Relaxed crystal structures

BaZn2N2 (I4/mcm), relaxed in HSE06:
{"group": "I4/mcm", "cell": {"a": 6.606, "c": 8.012}, "sites": [["Ba", "4a", 0, 0, 0.25], ["Zn", "8h", 0.1332, 0.6332, 0], ["N", "8h", 0.3353, 0.8353, 0]]}

BeZn2P2 (I-42d), relaxed in HSE06:
{"group": "I-42d", "cell": {"a": 5.6, "c": 10.734}, "sites": [["Be", "4a", 0, 0, 0], ["Zn", "8c", 0, 0, 0.2685], ["P", "8d", 0.2156, 0.25, 0.125]]}

BaZn2P2 (Pnma), relaxed in HSE06:
{"group": "Pnma", "cell": {"a": 9.798, "b": 4.126, "c": 10.58}, "sites": [["Ba", "4c", 0.2478, 0.25, 0.3267], ["Zn", "4c", 0.0478, 0.25, 0.6157], ["Zn", "4c", 0.0984, 0.25, 0.0516], ["P", "4c", 0.3491, 0.25, 0.0401], ["P", "4c", 0.4805, 0.25, 0.6595]]}
